Relaxed structures from a DFT study of SiH(CH3)3 adsorbed on Ni(111)

They can include metastable forms and reference structures, such as a clean host or a free molecule. Learned potentials proposed many of the starting structures, and made any amorphous part.

A slab (C3H10Ni64Si, net moment 39.6 μB), relaxed in rev-vdW-DF2 with the first 32 atoms held:
78
Lattice="9.8909 0 0 -4.9455 8.5658 0 0 0 25" pbc="T T F"
Ni 0 0 6
Ni 2.473 0 6
Ni 4.946 0 6
Ni 7.418 0 6
Ni -1.236 2.141 6
Ni 1.236 2.141 6
Ni 3.709 2.141 6
Ni 6.182 2.141 6
Ni -2.473 4.283 6
Ni 0 4.283 6
Ni 2.473 4.283 6
Ni 4.946 4.283 6
Ni -3.709 6.424 6
Ni -1.236 6.424 6
Ni 1.236 6.424 6
Ni 3.709 6.424 6
Ni 0 1.428 8.019
Ni 2.473 1.428 8.019
Ni 4.946 1.428 8.019
Ni 7.418 1.428 8.019
Ni -1.236 3.569 8.019
Ni 1.236 3.569 8.019
Ni 3.709 3.569 8.019
Ni 6.182 3.569 8.019
Ni -2.473 5.71 8.019
Ni 0 5.71 8.019
Ni 2.473 5.71 8.019
Ni 4.946 5.71 8.019
Ni -3.709 7.852 8.019
Ni -1.236 7.852 8.019
Ni 1.236 7.852 8.019
Ni 3.709 7.852 8.019
Ni 1.24 0.712 10.032
Ni 3.713 0.712 10.032
Ni 6.185 0.711 10.034
Ni 8.658 0.712 10.032
Ni 0.004 2.853 10.032
Ni 2.476 2.853 10.032
Ni 4.949 2.853 10.032
Ni 7.422 2.853 10.032
Ni -1.233 4.994 10.032
Ni 1.24 4.995 10.032
Ni 3.713 4.994 10.032
Ni 6.186 4.995 10.033
Ni -2.469 7.136 10.032
Ni 0.004 7.136 10.034
Ni 2.476 7.136 10.034
Ni 4.949 7.136 10.032
Ni -1.233 2.141 12.029
Ni 1.24 2.139 12.031
Ni 3.712 2.141 12.029
Ni 6.185 2.142 12.028
Ni -2.47 4.281 12.032
Ni 0.002 4.28 12.029
Ni 2.477 4.28 12.029
Ni 4.949 4.281 12.032
Ni -3.706 6.422 12.032
Ni -1.236 6.421 12.028
Ni 1.24 6.42 12.033
Ni 3.715 6.421 12.028
Ni -4.941 8.563 12.029
Ni -2.471 8.563 12.029
Ni 0.001 8.565 12.032
Ni 2.478 8.565 12.033
H 4.624 0.171 14.459
H 7.732 0.193 14.456
H 1.25 6.053 14.453
C 4.64 0.16 15.568
C 7.719 0.179 15.565
C 1.251 6.069 15.562
H 4.601 1.207 15.904
H 7.747 1.227 15.902
H 0.363 5.51 15.895
H 2.147 5.521 15.893
H -1.226 8.222 15.901
H 3.701 8.252 15.894
Si 1.24 7.846 16.177
H 1.242 7.843 17.677

A slab (C3H10Ni64Si, net moment 39.6 μB), relaxed in rev-vdW-DF2 with the first 32 atoms held:
78
Lattice="9.8909 0 0 -4.9455 8.5658 0 0 0 25" pbc="T T F"
Ni 0 0 6
Ni 2.473 0 6
Ni 4.946 0 6
Ni 7.418 0 6
Ni -1.236 2.141 6
Ni 1.236 2.141 6
Ni 3.709 2.141 6
Ni 6.182 2.141 6
Ni -2.473 4.283 6
Ni 0 4.283 6
Ni 2.473 4.283 6
Ni 4.946 4.283 6
Ni -3.709 6.424 6
Ni -1.236 6.424 6
Ni 1.236 6.424 6
Ni 3.709 6.424 6
Ni 0 1.428 8.019
Ni 2.473 1.428 8.019
Ni 4.946 1.428 8.019
Ni 7.418 1.428 8.019
Ni -1.236 3.569 8.019
Ni 1.236 3.569 8.019
Ni 3.709 3.569 8.019
Ni 6.182 3.569 8.019
Ni -2.473 5.71 8.019
Ni 0 5.71 8.019
Ni 2.473 5.71 8.019
Ni 4.946 5.71 8.019
Ni -3.709 7.852 8.019
Ni -1.236 7.852 8.019
Ni 1.236 7.852 8.019
Ni 3.709 7.852 8.019
Ni 1.24 0.711 10.034
Ni 3.713 0.712 10.032
Ni 6.184 0.712 10.032
Ni 8.659 0.712 10.033
Ni 0.004 2.853 10.033
Ni 2.476 2.852 10.032
Ni 4.949 2.853 10.034
Ni 7.422 2.853 10.033
Ni -1.233 4.995 10.033
Ni 1.24 4.995 10.033
Ni 3.713 4.993 10.03
Ni 6.185 4.994 10.033
Ni -2.468 7.137 10.032
Ni 0.004 7.136 10.034
Ni 2.475 7.136 10.03
Ni 4.95 7.137 10.03
Ni 4.948 -0.001 12.031
Ni 7.42 0 12.025
Ni -1.233 2.141 12.031
Ni 1.239 2.14 12.032
Ni 3.711 2.139 12.031
Ni 6.185 2.14 12.032
Ni -2.469 4.281 12.031
Ni 0.002 4.281 12.031
Ni 2.475 4.279 12.025
Ni 4.948 4.282 12.035
Ni -3.704 6.423 12.026
Ni -1.234 6.422 12.032
Ni 1.24 6.422 12.036
Ni 3.712 6.423 12.016
Ni -4.943 8.564 12.035
Ni -2.469 8.564 12.031
H 4.521 4.875 14.485
H 1.86 6.483 14.473
H 4.579 7.982 14.49
C 4.507 4.886 15.593
C 1.867 6.477 15.581
C 4.565 7.968 15.598
H 9.029 0.333 15.933
H 3.99 3.972 15.924
H 5.551 4.834 15.937
H 1.298 5.594 15.909
H 1.33 7.378 15.917
H -4.28 7.979 15.94
Si 3.643 6.443 16.202
H 3.634 6.441 17.702

A slab (C3H10Ni64Si, net moment 39.6 μB), relaxed in rev-vdW-DF2 with the first 32 atoms held:
78
Lattice="9.8909 0 0 -4.9455 8.5658 0 0 0 25" pbc="T T F"
Ni 0 0 6
Ni 2.473 0 6
Ni 4.946 0 6
Ni 7.418 0 6
Ni -1.236 2.141 6
Ni 1.236 2.141 6
Ni 3.709 2.141 6
Ni 6.182 2.141 6
Ni -2.473 4.283 6
Ni 0 4.283 6
Ni 2.473 4.283 6
Ni 4.946 4.283 6
Ni -3.709 6.424 6
Ni -1.236 6.424 6
Ni 1.236 6.424 6
Ni 3.709 6.424 6
Ni 0 1.428 8.019
Ni 2.473 1.428 8.019
Ni 4.946 1.428 8.019
Ni 7.418 1.428 8.019
Ni -1.236 3.569 8.019
Ni 1.236 3.569 8.019
Ni 3.709 3.569 8.019
Ni 6.182 3.569 8.019
Ni -2.473 5.71 8.019
Ni 0 5.71 8.019
Ni 2.473 5.71 8.019
Ni 4.946 5.71 8.019
Ni -3.709 7.852 8.019
Ni -1.236 7.852 8.019
Ni 1.236 7.852 8.019
Ni 3.709 7.852 8.019
Ni 1.24 0.712 10.032
Ni 3.713 0.713 10.032
Ni 6.186 0.712 10.032
Ni 8.658 0.712 10.035
Ni 0.004 2.853 10.031
Ni 2.477 2.853 10.032
Ni 4.949 2.853 10.032
Ni 7.422 2.853 10.032
Ni -1.233 4.995 10.033
Ni 1.241 4.994 10.033
Ni 3.713 4.995 10.032
Ni 6.185 4.994 10.033
Ni -2.469 7.136 10.033
Ni 0.004 7.136 10.033
Ni 2.476 7.137 10.033
Ni 4.949 7.136 10.032
Ni -1.233 2.143 12.031
Ni 1.242 2.141 12.027
Ni 3.712 2.14 12.031
Ni 6.183 2.142 12.027
Ni -2.47 4.283 12.03
Ni 0.004 4.283 12.029
Ni 2.476 4.281 12.031
Ni 4.948 4.281 12.031
Ni -3.705 6.421 12.03
Ni -1.233 6.423 12.032
Ni 1.238 6.421 12.03
Ni 3.712 6.42 12.028
Ni -4.94 8.563 12.033
Ni -2.468 8.564 12.03
Ni 0.001 8.564 12.029
Ni 2.473 8.563 12.034
H 2.198 8.545 14.427
H -1.087 2.608 14.474
H -4.583 8.428 14.461
C 2.198 8.538 15.536
C -1.104 2.576 15.582
C -4.617 8.416 15.569
H 1.267 0.3 15.927
H 6.235 0.501 15.863
H -0.196 3.089 15.935
H 7.914 3.159 15.912
H 5.256 7.361 15.884
H 2.12 7.488 15.856
Si 8.71 0.794 16.174
H 8.693 0.778 17.674

A slab (C3H10Ni64Si, net moment 39.6 μB), relaxed in rev-vdW-DF2 with the first 32 atoms held:
78
Lattice="9.8909 0 0 -4.9455 8.5658 0 0 0 25" pbc="T T F"
Ni 0 0 6
Ni 2.473 0 6
Ni 4.946 0 6
Ni 7.418 0 6
Ni -1.236 2.141 6
Ni 1.236 2.141 6
Ni 3.709 2.141 6
Ni 6.182 2.141 6
Ni -2.473 4.283 6
Ni 0 4.283 6
Ni 2.473 4.283 6
Ni 4.946 4.283 6
Ni -3.709 6.424 6
Ni -1.236 6.424 6
Ni 1.236 6.424 6
Ni 3.709 6.424 6
Ni 0 1.428 8.019
Ni 2.473 1.428 8.019
Ni 4.946 1.428 8.019
Ni 7.418 1.428 8.019
Ni -1.236 3.569 8.019
Ni 1.236 3.569 8.019
Ni 3.709 3.569 8.019
Ni 6.182 3.569 8.019
Ni -2.473 5.71 8.019
Ni 0 5.71 8.019
Ni 2.473 5.71 8.019
Ni 4.946 5.71 8.019
Ni -3.709 7.852 8.019
Ni -1.236 7.852 8.019
Ni 1.236 7.852 8.019
Ni 3.709 7.852 8.019
Ni 1.24 0.712 10.033
Ni 3.713 0.712 10.034
Ni 6.185 0.711 10.032
Ni 8.658 0.712 10.033
Ni 0.004 2.853 10.034
Ni 2.477 2.853 10.032
Ni 4.949 2.852 10.03
Ni 7.422 2.854 10.033
Ni -1.233 4.995 10.034
Ni 1.239 4.995 10.032
Ni 3.712 4.996 10.031
Ni 6.186 4.995 10.03
Ni -2.468 7.137 10.031
Ni 0.004 7.137 10.032
Ni 2.477 7.136 10.034
Ni 4.948 7.136 10.033
Ni 0.004 0 12.03
Ni 7.421 0 12.031
Ni -1.233 2.14 12.032
Ni 1.239 2.139 12.031
Ni 3.712 2.14 12.033
Ni 6.186 2.139 12.028
Ni -2.47 4.281 12.033
Ni 0.003 4.281 12.032
Ni 2.473 4.281 12.025
Ni 4.949 4.28 12.018
Ni -3.704 6.424 12.024
Ni -1.233 6.424 12.03
Ni 1.238 6.422 12.03
Ni 3.712 6.423 12.038
Ni -2.47 8.565 12.032
Ni 0.004 8.564 12.032
H 3.903 6.204 14.396
H 3.97 3.105 14.543
H 6.627 4.716 14.522
C 3.886 6.25 15.505
C 3.952 3.174 15.647
C 6.587 4.773 15.627
H 2.831 6.276 15.814
H 4.356 7.201 15.798
H -2.782 5.694 15.929
H 4.458 2.28 16.042
H 2.898 3.139 15.962
H 7.151 3.914 16.022
Si 4.797 4.759 16.204
H 4.765 4.831 17.703
